Relaxed structures: P-3m1 Ag2F(01-11) on Pbca ZnSb(001)

5 cells of Ag2F(01-11) on 2 of ZnSb(001), with [5-4-13] along [110]; the film is strained by +3.6% and −1.1% in the plane and −0.6% along its normal. The learned potential PET-MAD placed the film on the substrate, for up to three pairs of terminations. DFT then relaxed up to 6 Å on each side of the interface, with the rest of the substrate held and the rest of the film rigid, and the same atoms of each slab alone.

The interface (50 Ag, 25 F, 48 Sb and 48 Zn atoms), relaxed in r2SCAN+rVV10:
171
Lattice="6.194 7.6915 0 -6.194 7.6915 0 0 0 48" pbc="T T F"
Sb -2.236 4.362 6.975
Sb -0.871 8.212 6.979
Sb 5.323 8.212 6.979
Sb -2.236 12.053 6.975
Zn -0.221 2.819 7.94
Zn -2.894 6.662 7.918
Zn 3.3 6.662 7.918
Zn -0.221 10.511 7.94
Sb 2.211 3.234 8.884
Sb -5.319 7.08 8.885
Sb 0.875 7.08 8.885
Sb 2.211 10.926 8.884
Zn -2.467 8.832 9.149
Zn 3.727 8.832 9.149
Zn -0.663 5.002 9.152
Zn -0.663 12.693 9.152
Zn 0.305 0.861 10.992
Zn -3.404 4.704 10.991
Zn 2.79 4.704 10.991
Zn 0.305 8.552 10.992
Sb -2.169 7.071 11.149
Sb 4.025 7.071 11.149
Sb -0.928 3.227 11.151
Sb -0.928 10.919 11.151
Sb 0.881 4.485 12.915
Sb -3.978 8.331 12.915
Sb 2.216 8.331 12.915
Sb 0.881 12.177 12.915
Zn -0.241 6.884 13.053
Zn -2.856 10.729 13.053
Zn 3.338 10.729 13.053
Zn -0.241 14.575 13.053
Zn 0.241 3.038 15.054
Zn -3.338 6.883 15.054
Zn 2.856 6.883 15.054
Zn 0.241 10.729 15.054
Sb -2.216 4.485 15.192
Sb -0.881 8.331 15.192
Sb 5.313 8.331 15.192
Sb -2.216 12.177 15.192
Sb 2.216 3.206 16.963
Sb -5.313 7.052 16.963
Sb 0.881 7.052 16.963
Sb 2.216 10.898 16.963
Zn -0.241 4.654 17.102
Zn -2.856 8.499 17.102
Zn 3.338 8.499 17.102
Zn -0.241 12.345 17.102
Zn 0.241 0.808 19.102
Zn -3.338 4.654 19.102
Zn 2.856 4.654 19.102
Zn 0.241 8.499 19.102
Sb -0.881 3.206 19.241
Sb -2.216 7.052 19.241
Sb 3.978 7.052 19.241
Sb -0.881 10.898 19.241
Sb 0.881 4.485 21.012
Sb -3.978 8.331 21.012
Sb 2.216 8.331 21.012
Sb 0.881 12.177 21.012
Zn -0.241 6.884 21.15
Zn -2.856 10.729 21.15
Zn 3.338 10.729 21.15
Zn -0.241 14.575 21.15
Zn 0.241 3.038 23.151
Zn -3.338 6.883 23.151
Zn 2.856 6.883 23.151
Zn 0.241 10.729 23.151
Sb -2.216 4.485 23.289
Sb -0.881 8.331 23.289
Sb 5.313 8.331 23.289
Sb -2.216 12.177 23.289
Sb 0.885 7.05 25.037
Sb 2.226 3.206 25.057
Sb -5.318 7.062 25.075
Sb 2.217 10.905 25.059
Zn -0.234 4.675 25.163
Zn -2.852 8.499 25.209
Zn 3.341 8.539 25.154
Zn -0.236 12.373 25.182
Zn 0.171 8.585 27.061
Zn -3.237 4.561 27.233
Zn 2.871 4.696 27.176
Zn 0.181 0.722 27.274
Sb -0.753 3.188 27.29
Sb -2.244 7.009 27.314
Sb 3.85 7.133 27.328
Sb -0.899 10.947 27.317
Zn -0.176 6.911 29.013
Sb 2.086 8.582 28.988
Sb 1.008 12.125 29.023
Sb 0.989 4.543 29.101
Sb -4.075 8.22 29.132
Zn -2.869 10.565 29.12
Zn -0.484 14.235 29.12
Zn -2.333 2.9 29.37
F -2.153 4.458 30.573
F -1.16 7.593 30.596
F -1.356 1.79 30.687
F 4.606 6.412 30.768
F -1.841 10.871 30.791
Ag -3.546 6.35 31.301
Ag 0.388 3.2 31.556
Ag 2.748 4.798 31.606
Ag -5.893 7.829 31.634
Ag 2.609 7.81 31.558
Ag 0.15 9.309 31.61
Ag 0.356 6.093 31.677
Ag -3.523 9.247 31.713
Ag 2.391 10.79 31.709
Ag 0.225 12.46 31.653
F -2.387 6.239 33.401
F 3.814 7.806 33.616
F -2.41 3.191 33.669
F -2.312 9.295 33.705
F -2.364 12.358 33.75
Ag -0.492 1.668 33.857
Ag 1.846 3.171 33.947
Ag -0.527 4.675 33.908
Ag -0.502 7.69 33.886
Ag -0.444 10.861 33.876
Ag 1.853 12.492 33.939
Ag -0.515 13.962 33.886
Ag 1.866 6.231 33.972
Ag -4.362 7.77 33.971
Ag 1.809 9.271 33.969
Ag -1.446 3.133 36.155
F -3.364 4.713 36.214
Ag -1.446 6.21 36.155
F 2.83 6.251 36.214
Ag 4.748 7.748 36.155
F -3.364 7.789 36.214
Ag -1.446 9.287 36.155
F 2.83 9.328 36.214
F -3.364 10.866 36.214
Ag -1.446 12.363 36.155
Ag 0.917 1.674 36.27
Ag 0.917 4.751 36.27
Ag 0.917 7.827 36.27
Ag 0.917 10.904 36.27
Ag 0.917 13.981 36.27
Ag -2.454 4.711 38.481
F 1.784 4.722 38.515
Ag 3.74 6.249 38.481
F -4.41 6.261 38.515
Ag -2.454 7.787 38.481
F 1.784 7.799 38.515
F -4.41 9.337 38.515
Ag 3.74 9.326 38.481
Ag -2.454 10.864 38.481
F 1.784 10.875 38.515
Ag -0.087 3.179 38.601
Ag -0.087 6.255 38.601
Ag 6.107 7.794 38.601
Ag -0.087 9.332 38.601
Ag -0.087 12.409 38.601
Ag 2.804 4.716 40.793
Ag -3.39 6.255 40.793
Ag 2.804 7.793 40.793
Ag -3.39 9.331 40.793
Ag 2.804 10.87 40.793
Ag -1.001 1.638 40.887
Ag -1.001 4.715 40.887
Ag -1.001 7.792 40.887
Ag -1.001 10.868 40.887
Ag -1.001 13.945 40.887
F 0.907 3.19 41.042
F 0.907 6.267 41.042
F -5.287 7.805 41.042
F 0.907 9.343 41.042
F 0.907 12.42 41.042

The strained slab of P-3m1 Ag2F(01-11) alone (50 Ag and 25 F atoms), relaxed in r2SCAN+rVV10:
75
Lattice="6.194 7.6915 0 -6.194 7.6915 0 0 0 23.04" pbc="T T F"
F -1.466 4.711 6.743
F 4.724 6.25 6.741
F -1.468 7.788 6.741
F 4.729 9.326 6.743
F -1.463 10.864 6.744
Ag 0.454 3.172 6.86
Ag 0.454 6.248 6.86
Ag -5.74 7.785 6.86
Ag 0.454 9.323 6.86
Ag 0.454 12.404 6.86
Ag 2.838 4.71 6.957
Ag -3.356 6.25 6.957
Ag 2.839 7.79 6.956
Ag -3.356 9.328 6.957
Ag 2.838 10.865 6.957
Ag -0.468 1.628 9.143
Ag -0.468 4.706 9.143
Ag -0.468 7.782 9.144
Ag -0.468 10.858 9.143
Ag -0.468 13.935 9.144
F -2.36 3.174 9.228
F -2.361 6.25 9.228
F 3.834 7.788 9.228
F -2.36 9.326 9.228
F -2.36 12.403 9.228
Ag 1.887 3.178 9.26
Ag 1.888 6.255 9.26
Ag -4.306 7.793 9.26
Ag 1.888 9.331 9.26
Ag 1.888 12.408 9.26
Ag -1.45 3.135 11.471
F -3.368 4.715 11.53
Ag -1.45 6.212 11.471
F 2.826 6.253 11.53
F -3.368 7.791 11.53
Ag 4.744 7.75 11.471
Ag -1.45 9.289 11.471
F 2.826 9.329 11.53
F -3.368 10.868 11.53
Ag -1.45 12.365 11.471
Ag 0.913 1.676 11.586
Ag 0.913 4.753 11.586
Ag 0.913 7.829 11.586
Ag 0.913 10.906 11.586
Ag 0.913 13.983 11.586
Ag -2.459 4.713 13.796
F 1.78 4.724 13.831
F -4.415 6.262 13.831
Ag 3.736 6.251 13.796
Ag -2.458 7.789 13.796
F 1.78 7.801 13.831
F -4.415 9.339 13.831
Ag 3.736 9.328 13.796
Ag -2.459 10.866 13.796
F 1.779 10.877 13.831
Ag -0.091 3.181 13.917
Ag -0.091 6.257 13.917
Ag 6.103 7.795 13.917
Ag -0.091 9.334 13.917
Ag -0.091 12.41 13.917
Ag 2.8 4.718 16.108
Ag -3.394 6.257 16.108
Ag 2.799 7.795 16.108
Ag -3.394 9.333 16.108
Ag 2.799 10.871 16.108
Ag -1.005 1.64 16.203
Ag -1.005 4.717 16.203
Ag -1.005 7.793 16.203
Ag -1.005 10.87 16.203
Ag -1.005 13.947 16.203
F 0.903 3.192 16.357
F 0.903 6.269 16.357
F -5.291 7.807 16.357
F 0.903 9.345 16.357
F 0.903 12.422 16.357
